Relaxed structures from a DFT study of one H2O molecule in amorphous Ga2O3

They can include metastable forms, forms that only their symmetry keeps from distorting, and reference structures, such as a clean host or a free molecule. Many lattices were held, and may come from another functional. Learned potentials proposed many of the starting structures, and made any amorphous part.

A cell of the film with one added H2O (42 Ga, 2 H and 64 O atoms), relaxed in r2SCAN+rVV10:
108
Lattice="11.1142 0.0982 0.0598 0.1027 10.4354 0.2634 0.0527 0.2653 10.5203" pbc="T T T"
Ga 0.073 5.457 0.195
O 9.428 6.239 0.394
O 10.265 9.068 0.391
O 5.558 9.79 0.91
Ga 3.717 10.01 0.963
Ga 10.533 0.331 1.111
O 0.342 1.848 1.068
O 7.494 8.082 1.134
Ga 6.711 6.322 1.286
Ga 9.301 7.792 1.29
Ga 2.603 4.824 1.417
O 5.064 7.058 1.612
O 1.091 9.694 1.675
O 0.903 5.593 1.91
O 2.792 3.133 2.283
O 8.608 2.952 2.468
Ga 6.512 9.125 2.484
Ga 1.209 2.3 2.619
O 3.474 10.476 2.665
O 9.427 10.533 2.747
H 9.95 3.276 2.834
H 11.153 4.476 2.847
O 6.349 0.487 2.877
O 3.686 5.317 2.885
O 10.216 7.612 2.861
O 2.329 7.818 2.911
O 7.406 5.9 2.965
Ga 8.018 1.3 3.073
O 10.902 3.59 3.222
Ga 4.005 7.104 3.347
Ga 0.784 6.909 3.404
Ga 1.889 9.664 3.429
Ga 7.67 4.145 3.487
O 5.968 3.419 3.636
Ga 4.096 3.628 3.612
O 5.171 8.549 3.723
O 1.278 0.985 3.833
O 7.816 8.609 3.788
Ga 9.667 9.022 4.043
Ga 4.747 10.402 4.074
O 4.114 1.803 4.426
O 0.477 8.819 4.53
Ga 7.569 6.953 4.567
O 7.818 1.763 4.888
O 0.676 5.69 4.854
Ga 5.923 2.148 5.086
O 8.404 4.646 5.138
O 3.156 9.823 5.148
O 3.276 6.717 5.153
Ga 2.452 1.305 5.355
O 4.025 4.286 5.418
O 9.22 7.17 5.452
O 5.849 0.292 5.61
O 1.759 3.161 5.582
O 9.534 10.068 5.58
Ga 2.336 5.061 5.684
Ga 10.12 5.473 5.805
O 6.28 6.558 5.793
Ga 3.145 8.224 6.116
Ga 5.471 4.965 6.291
Ga 0.153 9.571 6.296
Ga 7.918 10.558 6.393
O 0.8 0.784 6.486
O 6.309 3.304 6.488
Ga 8.247 3.239 6.56
O 10.096 3.726 6.639
Ga 0.422 2.604 6.704
O 1.568 8.389 7.048
O 3.333 0.958 7.097
O 4.578 8.421 7.249
O 7.469 8.871 7.159
Ga 9.048 7.746 7.295
Ga 4.88 10.218 7.289
O 8.366 1.481 7.362
O 10.477 6.36 7.484
O 2.175 5.498 7.576
Ga 6.235 7.364 7.666
O 10.229 9.072 7.888
O 5.397 5.624 8.027
Ga 0.956 6.925 7.964
O 7.977 6.657 8.315
Ga 2.06 0.904 8.443
O 1.219 2.593 8.419
O 5.601 0.332 8.537
O 7.929 3.856 8.493
O 4.333 3.485 8.901
Ga 2.898 4.622 9.05
Ga 8.013 1.9 9.185
Ga 6.11 4.283 9.199
Ga 10.012 10.251 9.271
Ga 4.85 1.781 9.407
O 0.911 10.221 9.37
Ga 8.645 5.396 9.5
O 5.842 7.915 9.49
O 9.87 1.617 9.815
O 10.262 4.506 9.834
O 0.957 7.17 9.815
O 8.175 10.415 9.79
Ga 0.169 2.91 9.93
O 3.22 1.142 9.975
O 6.434 2.492 10.03
Ga 6.622 9.517 9.966
O 1.599 4.323 10.397
O 3.623 5.761 10.403
Ga 4.341 7.438 10.451
O 6.994 5.269 10.573
O 3.112 8.794 10.56
Ga 1.226 8.873 10.629

A cell of the film with one added H2O (42 Ga, 2 H and 64 O atoms), relaxed in r2SCAN+rVV10:
108
Lattice="11.1142 0.0982 0.0598 0.1027 10.4354 0.2634 0.0527 0.2653 10.5203" pbc="T T T"
Ga 11.154 5.554 0.264
O 9.414 6.302 0.367
O 10.28 9.103 0.473
O 5.564 9.716 0.907
Ga 3.768 9.957 0.874
O 0.485 1.91 1.087
Ga 10.515 0.453 1.187
O 7.485 8.063 1.163
Ga 6.746 6.29 1.345
Ga 9.301 7.813 1.334
Ga 2.583 4.744 1.356
O 5.058 6.944 1.672
O 1.097 9.796 1.734
O 0.909 5.507 1.856
O 3.172 3.057 2.002
Ga 2.033 1.647 2.062
O 3.308 0.181 2.272
O 8.463 2.883 2.281
Ga 6.493 9.078 2.507
O 6.277 0.451 2.843
O 9.397 10.51 2.78
O 3.485 5.298 2.936
O 10.225 7.601 2.902
O 2.23 7.795 2.934
Ga 7.929 1.293 2.962
O 7.504 5.856 2.976
Ga 0.749 6.701 3.313
Ga 3.929 7.081 3.346
Ga 4.179 3.665 3.55
Ga 7.817 4.078 3.456
Ga 1.795 9.584 3.529
O 5.037 8.606 3.633
O 1.378 1.088 3.712
O 6.025 3.483 3.677
O 7.775 8.566 3.824
Ga 4.715 10.449 4.039
Ga 9.634 9.003 4.103
H 11.149 1.848 4.231
O 4.13 1.825 4.386
Ga 7.608 6.875 4.585
O 0.415 8.894 4.619
O 7.829 1.706 4.815
H 9.614 1.924 4.782
O 10.479 2.387 4.763
O 0.657 5.647 4.867
Ga 5.972 2.181 5.079
O 8.466 4.628 5.146
O 3.121 9.831 5.077
O 3.271 6.732 5.159
Ga 2.468 1.382 5.343
O 4.042 4.292 5.384
O 9.216 7.193 5.498
O 5.848 0.329 5.617
O 9.492 10.055 5.644
O 1.785 3.179 5.654
Ga 2.342 5.047 5.673
O 6.277 6.558 5.788
Ga 10.139 5.522 5.896
Ga 3.137 8.246 6.111
Ga 5.463 4.967 6.288
Ga 0.133 9.585 6.37
Ga 7.895 10.588 6.425
O 0.851 0.775 6.479
Ga 0.262 2.605 6.528
O 6.337 3.325 6.497
Ga 8.25 3.367 6.704
O 10.07 3.906 6.939
O 3.349 0.971 7.078
O 1.599 8.445 7.096
O 4.588 8.437 7.215
O 7.445 8.909 7.25
Ga 9.042 7.796 7.347
Ga 4.887 10.229 7.287
O 8.357 1.545 7.382
O 10.51 6.484 7.523
O 2.197 5.555 7.554
Ga 6.226 7.359 7.665
O 5.383 5.628 8.026
Ga 1.003 6.977 8.017
O 10.207 9.133 7.955
Ga 1.971 0.929 8.336
O 1.094 2.573 8.34
O 7.971 6.624 8.28
O 5.575 0.32 8.558
O 7.877 3.864 8.579
O 4.308 3.48 8.816
Ga 2.898 4.636 8.995
Ga 7.979 1.917 9.244
Ga 6.058 4.296 9.239
Ga 4.791 1.792 9.355
O 0.909 10.239 9.415
Ga 10.016 10.282 9.362
Ga 8.623 5.413 9.535
O 5.82 7.905 9.495
O 8.163 10.436 9.823
O 9.843 1.636 9.946
Ga 0.178 2.932 9.912
O 10.217 4.501 9.905
O 0.958 7.191 9.865
Ga 6.629 9.498 9.944
O 3.172 1.131 9.959
O 6.359 2.486 10.042
O 1.602 4.319 10.313
O 3.656 5.713 10.386
Ga 4.361 7.382 10.492
O 6.965 5.292 10.58
O 3.095 8.72 10.635
Ga 1.204 8.904 10.691

A cell of the film with one added H2O (42 Ga, 2 H and 64 O atoms), relaxed in r2SCAN+rVV10:
108
Lattice="10.7767 0.0736 0.2596 0.0737 10.7479 0.222 0.2595 0.2242 10.6648" pbc="T T T"
Ga 5.108 0.125 0.181
O 7.668 2.442 0.35
O 8.508 5.745 0.322
Ga 2.935 7.806 0.258
Ga 7.185 7.01 0.456
O 1.932 2.96 0.832
O 5.498 6.374 0.825
O 10.127 9.22 0.864
Ga 8.255 9.925 1.339
Ga 10.056 5.531 1.39
O 5.192 3.541 1.604
O 1.466 10.585 1.572
O 6.424 10.421 1.738
H 2.442 10.694 1.674
Ga 8.737 2.383 1.82
O 10.002 3.749 1.885
O 2.253 7.966 1.939
O 7.775 8.114 1.861
Ga 0.471 8.548 1.921
H 1.039 0.458 2.044
O 4.025 0.574 1.95
O 8.971 0.561 2.147
Ga 0.929 3.125 2.342
Ga 5.268 5.259 2.272
O 10.512 6.878 2.53
Ga 4.289 2.289 2.669
O 5.059 8.203 3.047
Ga 5.118 10.071 3.128
O 0.447 1.511 3.217
O 3.809 5.676 3.256
O 7.877 2.973 3.362
O 0.939 4.628 3.419
O 6.719 5.75 3.371
Ga 6.829 7.638 3.388
Ga 3.287 7.524 3.497
O 2.76 2.827 3.592
Ga 9.823 0.284 3.805
O 10.689 9.37 3.754
O 5.386 2.173 4.213
Ga 2.594 4.624 4.245
Ga 7.894 4.569 4.283
Ga 10.875 6.285 4.286
O 2.725 9.144 4.308
O 1.879 6.664 4.59
O 9.142 5.778 4.721
O 8.256 0.48 4.786
O 7.676 8.374 4.828
Ga 1.489 1.588 4.855
Ga 7.207 2.025 4.93
O 5.289 10.187 4.967
Ga 0.937 8.973 5.066
O 2.905 0.617 5.482
O 0.295 10.787 5.51
Ga 4.615 1.228 5.637
O 0.739 2.989 5.725
O 7.664 3.6 5.849
O 10.494 7.614 5.768
Ga 8.72 7.233 5.918
O 4.211 7.454 5.92
O 2.953 4.796 6.044
Ga 3.667 9.377 5.969
Ga 7.153 9.95 5.965
O 6.387 0.95 6.408
Ga 2.566 6.665 6.374
O 1.882 8.634 6.697
O 5.639 5.007 6.907
Ga 9.991 0.242 7.047
Ga 5.75 6.907 6.971
O 7.652 6.382 7.117
O 6.327 8.712 7.052
O 4.386 2.263 7.227
O 8.646 9.82 7.24
Ga 4.112 4.056 7.252
Ga 10.792 3.386 7.583
Ga 7.402 4.458 7.59
O 4.146 9.977 7.73
O 9.78 1.829 7.896
O 1.663 6.411 7.958
Ga 5.839 1.554 8.2
O 9.384 4.544 8.164
Ga 0.9 8.145 8.256
O 7.277 2.693 8.507
O 1.29 3.628 8.645
O 4.928 7.315 8.677
O 10.79 9.99 8.699
O 9.898 7.629 8.77
Ga 5.692 9.05 8.759
O 3.783 4.551 8.973
Ga 8.803 9.181 8.982
Ga 3.046 10.205 9.13
Ga 9.737 5.894 9.343
O 6.225 10.729 9.333
O 1.855 0.777 9.373
Ga 2.107 5.27 9.405
Ga 8.74 1.879 9.49
O 6.52 4.917 9.55
O 7.316 8.344 9.698
O 1.975 8.749 9.686
Ga 4.922 5.859 9.803
O 5.105 2.032 10.075
Ga 1.411 2.457 10.054
O 0.477 5.704 10.21
O 8.738 10.743 10.173
Ga 11.015 10.789 10.416
Ga 6.29 3.374 10.524
O 4.275 9.582 10.539
O 10.435 1.849 10.559
O 3.251 6.249 10.661

A cell of the film with one added H2O (42 Ga, 2 H and 64 O atoms), relaxed in r2SCAN+rVV10:
108
Lattice="10.7767 0.0736 0.2596 0.0737 10.7479 0.222 0.2595 0.2242 10.6648" pbc="T T T"
Ga 5.045 0.139 0.186
O 7.592 2.393 0.348
Ga 7.174 7.018 0.446
O 1.874 3.19 0.797
O 5.487 6.402 0.833
O 10.126 9.204 0.914
Ga 10.028 5.482 1.336
Ga 8.198 9.915 1.351
O 5.171 3.556 1.593
O 6.388 10.389 1.722
Ga 8.701 2.367 1.792
O 4.043 0.605 1.949
O 9.96 3.738 1.884
O 2.252 8.077 1.889
O 7.784 8.094 1.873
Ga 0.416 8.397 1.911
O 8.956 0.547 2.117
Ga 0.908 3.153 2.335
Ga 5.268 5.268 2.261
O 10.504 6.785 2.524
Ga 4.307 2.291 2.668
O 5.06 8.204 3.055
Ga 5.066 10.072 3.126
O 0.401 1.579 3.198
O 3.788 5.696 3.209
O 7.871 2.973 3.346
O 6.711 5.747 3.373
Ga 3.277 7.542 3.445
Ga 6.822 7.635 3.395
O 0.925 4.609 3.473
O 2.767 2.845 3.566
Ga 9.878 0.29 3.741
O 10.848 9.425 3.679
O 5.418 2.185 4.2
Ga 2.615 4.635 4.226
Ga 7.892 4.566 4.272
Ga 10.874 6.257 4.316
O 2.824 9.145 4.35
O 1.895 6.68 4.571
O 8.293 0.458 4.747
O 9.129 5.78 4.739
Ga 1.46 1.663 4.753
O 7.661 8.362 4.845
Ga 7.257 2.009 4.917
Ga 1.011 9.001 5.04
O 5.294 10.192 4.975
O 2.902 0.704 5.434
O 0.333 10.792 5.482
Ga 4.667 1.213 5.594
O 10.501 7.654 5.696
O 0.768 3 5.763
O 7.695 3.591 5.838
Ga 8.738 7.245 5.924
O 2.992 4.79 6.018
O 4.254 7.392 5.964
Ga 3.801 9.262 6.016
Ga 7.196 9.953 5.976
O 6.424 0.953 6.397
Ga 2.573 6.642 6.374
H 2.425 0.786 6.681
O 1.9 8.598 6.687
O 5.697 5.022 6.894
Ga 10.063 0.229 7.048
Ga 5.809 6.924 7.032
O 6.307 8.758 7.081
O 4.405 2.28 7.178
Ga 4.168 4.086 7.227
O 7.706 6.404 7.171
O 8.7 9.8 7.212
O 1.957 0.916 7.644
Ga 10.786 3.33 7.615
Ga 7.431 4.446 7.57
O 4.12 9.991 7.757
H 2.173 1.845 7.878
O 9.705 1.811 7.86
O 1.641 6.344 7.943
Ga 5.827 1.552 8.189
O 9.4 4.514 8.165
Ga 0.913 8.113 8.242
O 7.242 2.717 8.499
O 1.368 3.45 8.655
O 4.946 7.32 8.692
O 9.902 7.637 8.739
O 10.803 9.995 8.734
Ga 5.621 9.104 8.806
O 3.796 4.564 8.945
Ga 8.778 9.177 8.956
Ga 2.885 10.348 9.111
Ga 9.722 5.907 9.297
O 6.276 10.768 9.345
Ga 2.108 5.201 9.423
Ga 8.678 1.872 9.469
O 6.5 4.927 9.573
O 1.998 8.746 9.611
O 7.306 8.364 9.702
Ga 4.906 5.875 9.821
O 5.04 2.04 10.043
O 1.865 0.584 10.2
Ga 1.367 2.403 10.197
O 0.453 5.643 10.16
O 8.765 10.723 10.185
O 4.315 9.578 10.45
O 10.354 1.894 10.526
Ga 6.236 3.373 10.51
Ga 10.897 10.793 10.458
O 3.226 6.276 10.648
O 8.758 5.983 10.944
Ga 3.203 8.078 10.858

A cell of the film with one added H2O (42 Ga, 2 H and 64 O atoms), relaxed in r2SCAN+rVV10:
108
Lattice="10.8116 -0.0692 -0.0352 -0.0692 10.5861 -0.1108 -0.0352 -0.1108 10.7491" pbc="T T T"
O 9.542 6.243 -0.077
O 6.13 0.912 0.078
Ga 9.808 0.446 0.226
Ga 1.026 3.148 0.221
O 4.514 6.434 0.222
O 10.681 9.281 0.218
Ga 6.965 2.687 0.257
Ga 2.65 6.384 0.483
O 8.535 1.778 0.799
O 1.476 5.011 0.779
Ga 8.044 5.596 1.034
O 7.889 9.765 0.964
O 4.004 2.175 1.28
O 7.074 7.153 1.305
Ga 4.853 0.391 1.402
O 1.915 9.799 1.62
Ga 5.218 7.394 1.666
O 6.471 3.781 1.76
O 4.82 9.183 2.018
O 0.57 3.078 2.093
O 3.002 7.236 2.146
O 10.096 0.338 2.198
Ga 8.029 8.444 2.307
Ga 0.183 9.376 2.285
Ga 7.962 0.714 2.365
Ga 4.666 3.505 2.382
O 9.795 7.85 2.398
Ga 1.377 4.659 2.64
O 8.703 5.105 2.709
O 6.123 0.967 2.768
O 3.242 4.606 2.796
Ga 3.022 9.051 2.938
Ga 10.368 1.931 3.118
O 5.385 6.342 3.268
Ga 7.439 3.73 3.441
O 8.56 2.232 3.506
O 0.766 6.096 3.588
O 8.046 9.886 3.553
O 3.664 0.279 3.665
Ga 3.562 6.305 3.731
Ga 9.706 6.436 3.658
O 1.152 9.117 3.86
O 5.514 3.506 4.04
O 7.89 7.421 4.195
Ga 5.431 0.284 4.318
O 3.497 8.106 4.525
O 0.473 1.239 4.57
Ga 2.319 0.988 4.717
O 0.878 3.904 4.838
Ga 6.512 6.288 4.77
H 1.765 3.396 5.097
O 7.519 4.716 5.121
Ga 7.775 9.176 5.215
O 5.91 9.422 5.224
O 2.922 2.595 5.288
O 2.964 5.552 5.283
H 0.052 3.482 5.36
O 10.086 6.268 5.528
Ga 4.665 2.986 5.582
Ga 1.099 5.729 5.613
Ga 1.193 8.977 5.654
O 5.665 1.435 5.78
O 9.809 2.891 6.039
Ga 4.599 8.336 5.979
O 2.414 10.36 5.993
Ga 10.299 1.11 6.181
O 5.37 6.665 6.15
O 8.459 0.342 6.434
Ga 8.422 3.905 6.506
O 10.602 9.85 6.462
O 1.494 7.481 6.657
O 8.166 8.289 6.793
Ga 3.574 5.436 6.994
Ga 6.92 1.155 7.118
O 4.7 3.99 7.13
Ga 9.292 6.839 7.077
O 1.667 4.872 7.325
O 0.892 1.719 7.488
O 7.287 2.935 7.624
O 3.892 8.873 7.597
O 9.026 5.155 7.744
Ga 9.296 9.504 7.749
Ga 2.228 0.484 7.783
Ga 1.242 3.375 8.231
O 6.41 -0.063 8.337
O 3.863 1.146 8.327
Ga 2.306 7.897 8.309
O 10.05 7.844 8.428
Ga 6.031 4.108 8.46
O 3.625 6.494 8.473
O 6.519 5.814 8.735
O 1.651 9.66 8.79
Ga 4.627 10.078 8.817
Ga 5.252 6.921 9.34
O 8.792 10.393 9.267
O 10.678 3.494 9.472
Ga 9.34 4.696 9.494
O 2.414 3.058 9.699
O 5.655 8.671 9.799
O 5.462 3.114 9.87
O 1.612 7.292 10.021
Ga 7.063 9.968 10.007
Ga 3.933 2.049 10.052
Ga 10.573 7.538 10.17
O 7.902 4.153 10.472
O 3.658 -0.007 10.566
Ga 1.688 10.186 10.615
O 0.669 1.159 10.677

A cell of the film with one added H2O (42 Ga, 2 H and 64 O atoms), relaxed in r2SCAN+rVV10:
108
Lattice="10.8116 -0.0692 -0.0352 -0.0692 10.5861 -0.1108 -0.0352 -0.1108 10.7491" pbc="T T T"
O 6.174 0.826 0.036
O 9.574 6.137 -0.026
Ga 9.81 0.461 0.213
Ga 6.973 2.598 0.209
Ga 1.025 3.131 0.166
O 10.614 9.255 0.213
O 4.414 6.458 0.309
Ga 2.549 6.438 0.553
O 8.539 1.76 0.838
O 1.453 4.98 0.776
O 7.819 9.683 1.041
Ga 7.963 5.393 1.057
O 4.093 2.199 1.268
O 7.131 7.081 1.264
Ga 4.882 0.376 1.37
Ga 5.292 7.434 1.636
O 1.88 9.801 1.6
O 6.561 3.806 1.714
O 4.735 9.155 1.992
O 0.681 2.967 2.085
O 10.095 0.309 2.185
O 2.708 7.215 2.252
Ga 0.166 9.333 2.262
Ga 7.976 0.644 2.384
Ga 4.751 3.522 2.353
O 9.858 7.722 2.427
Ga 8.091 8.371 2.405
Ga 1.52 4.538 2.584
O 3.349 4.643 2.734
O 8.692 5.026 2.718
O 6.137 0.91 2.772
Ga 2.967 9.078 2.949
Ga 10.374 1.907 3.098
O 5.389 6.393 3.235
O 8.576 2.184 3.532
Ga 7.474 3.682 3.487
O 8.164 9.857 3.597
O 3.64 0.308 3.662
Ga 9.69 6.309 3.694
Ga 3.567 6.353 3.708
O 0.598 5.46 3.836
O 1.116 9.055 3.844
O 5.587 3.496 4.017
O 7.894 7.397 4.188
Ga 5.396 0.305 4.338
O 3.542 8.144 4.5
O 0.505 1.323 4.566
Ga 2.355 1.149 4.735
Ga 6.508 6.297 4.757
O 7.539 4.742 5.141
O 2.967 2.744 5.231
O 2.93 5.581 5.233
O 5.935 9.433 5.21
Ga 7.817 9.314 5.294
O 10.124 6.41 5.537
Ga 4.701 3.002 5.581
Ga 1.165 9.064 5.635
Ga 1.102 5.787 5.699
O 5.678 1.443 5.802
O 2.428 10.415 5.947
Ga 4.59 8.396 5.977
O 9.94 3.042 6.106
O 5.325 6.678 6.127
Ga 10.31 1.244 6.164
O 8.448 0.433 6.396
O 10.585 9.934 6.432
Ga 8.466 3.915 6.516
O 1.537 7.545 6.595
O 8.205 8.365 6.84
Ga 3.692 5.516 6.889
O 4.779 4.055 7.11
Ga 9.316 6.903 7.076
Ga 6.916 1.159 7.173
O 1.628 4.88 7.252
O 0.921 1.703 7.49
O 7.301 2.955 7.641
O 3.869 8.868 7.6
Ga 2.265 0.49 7.758
O 8.906 5.256 7.766
Ga 9.405 9.535 7.808
Ga 1.225 3.38 8.146
O 6.348 10.42 8.199
O 3.899 1.155 8.302
Ga 2.215 7.9 8.305
O 3.503 6.461 8.445
O 10.25 7.859 8.354
Ga 6.08 4.146 8.496
O 6.384 5.912 8.823
O 1.651 9.684 8.78
Ga 4.606 10.09 8.828
H 7.446 7.22 9.109
O 8.876 -0.093 9.357
O 10.681 3.482 9.418
Ga 5.022 6.957 9.385
Ga 9.359 4.685 9.464
O 2.407 3.071 9.649
O 7.892 7.91 9.681
O 5.473 3.089 9.852
O 5.41 8.691 9.898
Ga 3.916 2.067 10.036
O 1.563 7.313 10.046
Ga 7.089 9.805 9.962
Ga 10.486 7.506 10.166
O 7.87 4.092 10.349
O 3.617 0.087 10.57
O 0.657 1.155 10.643
H 7.658 7.577 10.596
Ga 1.676 10.194 10.605

A cell of the film (42 Ga and 63 O atoms), relaxed in r2SCAN+rVV10:
105
Lattice="10.8116 -0.0692 -0.0352 -0.0692 10.5861 -0.1108 -0.0352 -0.1108 10.7491" pbc="T T T"
O 6.141 0.88 0.096
Ga 9.813 0.431 0.242
Ga 6.974 2.651 0.243
Ga 1.015 3.132 0.181
O 10.672 9.257 0.245
O 4.451 6.512 0.266
Ga 2.594 6.423 0.534
O 8.54 1.756 0.817
O 1.444 5.003 0.778
Ga 8.052 5.559 1.002
O 7.893 9.723 0.987
O 4.017 2.173 1.274
O 7.12 7.138 1.286
Ga 4.839 0.379 1.406
Ga 5.306 7.422 1.646
O 1.898 9.834 1.64
O 6.489 3.751 1.738
O 4.745 9.145 1.995
O 0.655 2.992 2.093
O 10.101 0.316 2.206
O 2.726 7.203 2.239
Ga 8.099 8.396 2.328
Ga 0.181 9.346 2.298
Ga 7.966 0.682 2.377
Ga 4.707 3.483 2.379
O 9.854 7.737 2.438
Ga 1.483 4.571 2.591
O 3.316 4.632 2.738
O 8.669 5.077 2.686
O 6.123 0.914 2.779
Ga 2.978 9.052 2.958
Ga 10.37 1.921 3.118
O 5.375 6.372 3.237
Ga 7.453 3.711 3.434
O 8.562 2.207 3.513
O 8.117 9.856 3.556
O 3.646 0.287 3.668
Ga 3.56 6.332 3.714
Ga 9.657 6.335 3.722
O 0.555 5.466 3.864
O 1.125 9.014 3.87
O 5.56 3.527 4.04
O 7.87 7.407 4.193
Ga 5.397 0.29 4.34
O 3.537 8.122 4.513
O 0.506 1.279 4.557
Ga 2.351 1.112 4.739
Ga 6.497 6.266 4.746
O 7.571 4.746 5.103
O 2.94 2.72 5.215
O 2.898 5.585 5.243
Ga 7.778 9.199 5.214
O 5.917 9.426 5.216
Ga 4.67 2.989 5.573
O 10.116 6.5 5.565
Ga 1.073 5.812 5.726
Ga 1.165 9.036 5.665
O 5.668 1.439 5.788
O 9.935 3.004 6.026
Ga 4.601 8.358 5.98
O 2.421 10.4 5.971
O 5.327 6.644 6.121
Ga 10.328 1.219 6.16
O 8.468 0.39 6.435
Ga 8.478 3.887 6.472
O 10.594 9.916 6.452
O 1.54 7.539 6.66
O 8.11 8.349 6.817
Ga 3.651 5.489 6.907
Ga 6.924 1.172 7.13
O 4.726 4.016 7.112
Ga 9.212 6.894 7.109
O 1.639 4.883 7.273
O 0.91 1.707 7.504
O 7.305 2.957 7.603
O 3.915 8.878 7.607
O 8.988 5.192 7.717
Ga 9.287 9.573 7.728
Ga 2.24 0.476 7.784
Ga 1.228 3.381 8.171
O 6.422 -0.053 8.348
O 3.871 1.147 8.33
Ga 2.322 7.901 8.32
O 3.617 6.476 8.449
O 10.029 7.894 8.421
Ga 6.051 4.114 8.453
O 6.497 5.825 8.782
O 1.664 9.656 8.8
Ga 4.642 10.092 8.829
O 8.79 10.395 9.287
O 10.679 3.503 9.435
Ga 9.334 4.694 9.449
Ga 5.212 6.924 9.355
O 2.406 3.073 9.67
O 5.48 3.088 9.847
O 5.656 8.666 9.81
Ga 3.925 2.066 10.042
O 1.594 7.283 10.011
Ga 7.074 9.944 10.018
Ga 10.555 7.541 10.149
O 7.914 4.118 10.441
O 3.655 -0.005 10.569
O 9.497 6.122 10.637
Ga 1.69 10.188 10.625
O 0.659 1.148 10.651

A cell of the film with one added H2O (42 Ga, 2 H and 64 O atoms), relaxed in r2SCAN+rVV10:
108
Lattice="10.5724 -0.0735 -0.2664 -0.0715 10.5993 0.0797 -0.2648 0.0757 10.5738" pbc="T T T"
O 10.173 0.208 0.205
Ga 7.919 7.065 0.195
Ga 1.089 9.744 0.205
O 2.247 5.392 0.338
O 9.261 5.752 0.449
O 6.753 2.844 0.527
O 4.343 7.065 0.541
O 8.449 8.761 0.487
O 5.046 9.762 0.644
Ga 3.119 1.479 0.927
Ga 0.704 6.53 0.939
O 9.373 2.612 0.957
O 2.034 2.94 1.146
Ga 6.148 4.507 1.088
O 6.661 6.383 1.322
Ga 7.824 1.615 1.473
O 2.166 10.544 1.509
O 0.678 8.337 1.553
Ga 9.519 4.259 1.755
O 4.553 4.074 2.005
Ga 9.438 9.256 2.035
Ga 2.499 4.434 2.229
O 4.368 1.332 2.315
O 0.559 5.166 2.28
Ga 4.359 7.111 2.341
Ga 4.721 10.15 2.394
O 8.551 0.29 2.537
O 7.802 4.556 2.502
O 2.862 6.208 2.772
O 3.682 8.743 2.941
O 8.93 7.651 2.988
Ga 7.461 6.418 3.06
Ga 1.851 9.29 3.062
O 6.909 2.086 3.284
Ga 5.064 2.807 3.332
O 0.143 10.04 3.498
O 5.73 6.958 3.643
O 6.12 9.759 3.558
O 9.581 3.046 3.71
Ga 10.106 1.014 3.772
O 2.33 4.104 4.14
Ga 7.259 0.465 4.234
Ga 7.792 3.712 4.252
O 5.894 4.243 4.347
Ga 10.02 7.022 4.423
O 1.284 7.834 4.359
Ga 2.13 6.039 4.467
O 1.15 1.848 4.618
O 8.284 5.852 4.692
Ga 5.752 8.396 4.763
O 2.481 10.161 4.799
O 4.497 2.045 4.943
Ga 0.602 3.638 4.945
O 8.883 0.416 5.079
Ga 2.841 1.304 5.224
O 0.427 5.55 5.162
O 3.605 6.206 5.611
Ga 4.981 4.986 5.719
Ga 1.151 9.269 5.771
O 6.355 0.44 5.939
O 9.987 8.234 5.902
O 7.296 8.358 5.905
O 7.627 3.043 6.013
O 4.726 8.723 6.221
Ga 5.915 2.201 6.37
Ga 7.884 6.608 6.371
Ga 9.148 9.816 6.552
O 0.393 0.054 6.776
O 0.08 3.138 6.786
O 6.152 6.011 6.769
H 0.873 5.754 6.875
Ga 3.538 7.495 6.941
O 2.745 1.716 7.086
O 4.891 3.704 7.054
O 9.142 5.49 7.194
O 2.018 8.478 7.182
Ga 6.181 9.562 7.199
Ga 8.967 3.477 7.288
O 1.584 5.963 7.527
Ga 0.933 1.633 7.551
H 1.975 5.113 7.836
O 7.916 9.813 7.944
O 5.735 1.773 8.302
Ga 3.87 2.657 8.32
O 8.813 1.894 8.499
Ga 6.263 5.434 8.51
O 4.044 7.019 8.624
Ga 0.957 8.118 8.641
O 7.601 4.133 8.683
O 5.159 9.581 8.753
O 2.866 4.141 8.875
O 7.514 6.791 8.978
Ga 9.252 5.596 9.073
O -0.237 9.465 9.197
Ga 7.168 2.458 9.349
O 1.077 1.88 9.404
O 10.242 3.981 9.372
Ga 8.615 10.027 9.647
O 0.089 6.866 9.659
Ga 5.367 0.457 9.804
O 3.855 1.6 9.944
O 5.221 4.888 9.905
Ga 3.556 5.739 9.908
Ga 4.027 8.57 9.93
O 2.205 8.877 9.858
Ga 9.977 2.04 9.992
Ga 1.447 3.821 10.002
O 7.214 0.699 10.318
